Relaxed structures: Fm-3m NaBr(100) on R-3m TlBiS2(0001)

5 cells of NaBr(100) on 6 of TlBiS2(0001), with [011] along [11-20]; the film is strained by +2.3% and −1.6% in the plane and +0.1% along its normal. The learned potential PET-MAD placed the film on the substrate, for up to three pairs of terminations. DFT then relaxed up to 6 Å on each side of the interface, with the rest of the substrate held and the rest of the film rigid, and the same atoms of each slab alone.

The interface (18 Bi, 35 Br, 35 Na, 36 S and 18 Tl atoms), relaxed in r2SCAN+rVV10:
142
Lattice="-2.0503 3.5511 0 -18.4523 -10.6534 0 0 0 56" pbc="T T F"
Tl -16.456 -7.135 6.884
Tl -10.306 -3.583 6.884
Tl -4.155 -0.032 6.884
S -14.422 -8.324 8.726
S -8.271 -4.772 8.726
S -2.12 -1.221 8.726
S -18.399 -8.249 8.78
S -12.248 -4.698 8.78
S -6.098 -1.146 8.78
Bi -16.421 -9.475 10.313
Bi -14.365 -5.92 10.321
Bi -10.27 -5.924 10.313
Bi -8.215 -2.369 10.321
Bi -4.119 -2.373 10.313
Bi -2.064 1.182 10.321
S -16.337 -7.059 11.905
S -12.368 -7.137 11.867
S -6.217 -3.586 11.867
S -10.186 -3.508 11.905
S -4.035 0.043 11.905
S -0.066 -0.035 11.867
Tl -18.452 -8.286 14.001
Tl -14.352 -8.286 14.001
Tl -12.302 -4.735 14.001
Tl -8.201 -4.735 14.001
Tl -6.151 -1.184 14.001
Tl -2.05 -1.184 14.001
S -16.402 -9.47 16.107
S -14.352 -5.919 16.107
S -10.251 -5.919 16.107
S -8.201 -2.367 16.107
S -4.101 -2.367 16.107
S -2.05 1.184 16.107
Bi -16.402 -7.102 17.677
Bi -12.302 -7.102 17.677
Bi -10.251 -3.551 17.677
Bi -6.151 -3.551 17.677
Bi -4.101 0 17.677
Bi 0 0 17.677
S -18.452 -8.286 19.246
S -14.352 -8.286 19.246
S -12.302 -4.735 19.246
S -8.201 -4.735 19.246
S -6.151 -1.184 19.246
S -2.05 -1.184 19.246
Tl -16.402 -9.47 21.352
Tl -14.352 -5.919 21.352
Tl -10.251 -5.919 21.352
Tl -8.201 -2.367 21.352
Tl -4.101 -2.367 21.352
Tl -2.05 1.184 21.352
S -18.437 -10.643 23.407
S -16.402 -7.102 23.423
S -12.255 -7.075 23.503
S -10.303 -3.581 23.482
S -6.105 -3.523 23.505
S -4.156 -0.032 23.461
Bi -18.446 -8.282 24.948
Bi -12.294 -4.731 25.038
Bi -6.135 -1.175 25.035
Bi -2.019 -1.165 25.026
Bi -14.337 -8.277 25.051
Bi -8.186 -4.726 25.077
S -16.411 -9.473 26.543
S -2.036 1.192 26.517
S -14.419 -5.957 26.614
S -10.203 -5.89 26.642
S -8.241 -2.391 26.604
S -4.032 -2.325 26.646
Tl -16.435 -7.119 28.331
Tl -10.196 -3.521 28.394
Tl -3.98 0.07 28.356
Br -11.184 -6.436 31.324
Br -7.535 -4.33 31.315
Br -0.142 -0.06 31.311
Br -14.868 -8.566 31.363
Na -14.023 -5.709 31.395
Br -3.848 -2.203 31.358
Na -6.732 -1.5 31.385
Na -17.797 -7.887 31.454
Na -2.982 0.667 31.5
Na -10.397 -3.614 31.571
Na -14.888 -8.573 34.325
Br -17.767 -7.868 34.338
Na -11.218 -6.454 34.312
Br -14.074 -5.735 34.326
Na -7.509 -4.313 34.311
Na -3.843 -2.196 34.321
Br -6.705 -1.481 34.322
Na -0.135 -0.056 34.306
Br -10.388 -3.607 34.386
Br -3.01 0.652 34.356
Br -14.9 -8.579 37.282
Na -17.77 -7.869 37.282
Br -11.209 -6.449 37.282
Na -14.08 -5.739 37.282
Br -7.519 -4.318 37.282
Na -10.389 -3.608 37.282
Br -3.829 -2.187 37.282
Na -6.699 -1.477 37.282
Br -0.138 -0.057 37.282
Na -3.008 0.654 37.282
Na -14.9 -8.579 40.229
Br -17.77 -7.869 40.229
Na -11.209 -6.449 40.229
Br -14.08 -5.739 40.229
Na -7.519 -4.318 40.229
Br -10.389 -3.608 40.229
Na -3.829 -2.187 40.229
Br -6.699 -1.477 40.229
Na -0.138 -0.057 40.229
Br -3.008 0.654 40.229
Br -14.9 -8.579 43.176
Na -17.77 -7.869 43.176
Br -11.209 -6.449 43.176
Na -14.08 -5.739 43.176
Br -7.519 -4.318 43.176
Na -10.389 -3.608 43.176
Br -3.829 -2.187 43.176
Na -6.699 -1.477 43.176
Br -0.138 -0.057 43.176
Na -3.008 0.654 43.176
Na -14.887 -8.576 46.143
Br -17.768 -7.872 46.107
Na -11.197 -6.445 46.143
Br -14.078 -5.742 46.107
Na -7.507 -4.315 46.143
Br -10.387 -3.611 46.107
Na -3.816 -2.184 46.143
Br -6.697 -1.48 46.107
Na -0.126 -0.053 46.143
Br -3.006 0.65 46.107
Na -17.763 -7.871 49.001
Na -14.073 -5.741 49.001
Na -10.382 -3.61 49.001
Na -6.692 -1.479 49.001
Na -3.001 0.651 49.001
Br -14.894 -8.585 49.131
Br -11.204 -6.454 49.131
Br -7.513 -4.323 49.131
Br -3.823 -2.192 49.131
Br -0.133 -0.062 49.131

The strained slab of Fm-3m NaBr(100) alone (35 Br and 35 Na atoms), relaxed in r2SCAN+rVV10:
70
Lattice="-2.0503 3.5511 0 -18.4523 -10.6534 0 0 0 32" pbc="T T F"
Br -14.908 -8.579 7.103
Br -11.217 -6.451 7.104
Br -7.526 -4.32 7.103
Br -3.836 -2.188 7.098
Br -0.144 -0.056 7.103
Na -17.777 -7.865 7.231
Na -14.085 -5.741 7.234
Na -10.395 -3.611 7.242
Na -6.706 -1.479 7.23
Na -3.016 0.655 7.234
Na -14.906 -8.58 10.081
Br -17.777 -7.869 10.123
Na -11.217 -6.449 10.08
Br -14.088 -5.739 10.122
Na -7.528 -4.316 10.08
Br -10.4 -3.607 10.119
Na -3.837 -2.184 10.073
Br -6.71 -1.474 10.121
Na -0.144 -0.052 10.083
Br -3.014 0.646 10.117
Br -14.911 -8.574 13.052
Na -17.781 -7.864 13.052
Br -11.221 -6.444 13.052
Na -14.091 -5.733 13.052
Br -7.53 -4.313 13.052
Na -10.4 -3.603 13.052
Br -3.84 -2.182 13.052
Na -6.71 -1.472 13.052
Br -0.149 -0.051 13.052
Na -3.02 0.659 13.052
Na -14.911 -8.574 15.999
Br -17.781 -7.864 15.999
Na -11.221 -6.444 15.999
Br -14.091 -5.733 15.999
Na -7.53 -4.313 15.999
Br -10.4 -3.603 15.999
Na -3.84 -2.182 15.999
Br -6.71 -1.472 15.999
Na -0.149 -0.051 15.999
Br -3.02 0.659 15.999
Br -14.911 -8.574 18.946
Na -17.781 -7.864 18.946
Br -11.221 -6.444 18.946
Na -14.091 -5.733 18.946
Br -7.53 -4.313 18.946
Na -10.4 -3.603 18.946
Br -3.84 -2.182 18.946
Na -6.71 -1.472 18.946
Br -0.149 -0.051 18.946
Na -3.02 0.659 18.946
Na -14.899 -8.571 21.913
Br -17.779 -7.867 21.877
Na -11.208 -6.44 21.913
Br -14.089 -5.736 21.877
Na -7.518 -4.309 21.913
Br -10.398 -3.606 21.877
Na -3.827 -2.179 21.913
Br -6.708 -1.475 21.877
Na -0.137 -0.048 21.913
Br -3.017 0.656 21.877
Na -17.774 -7.866 24.771
Na -14.084 -5.736 24.771
Na -10.393 -3.605 24.771
Na -6.703 -1.474 24.771
Na -3.013 0.657 24.771
Br -14.906 -8.579 24.902
Br -11.215 -6.449 24.902
Br -7.525 -4.318 24.902
Br -3.834 -2.187 24.902
Br -0.144 -0.057 24.902
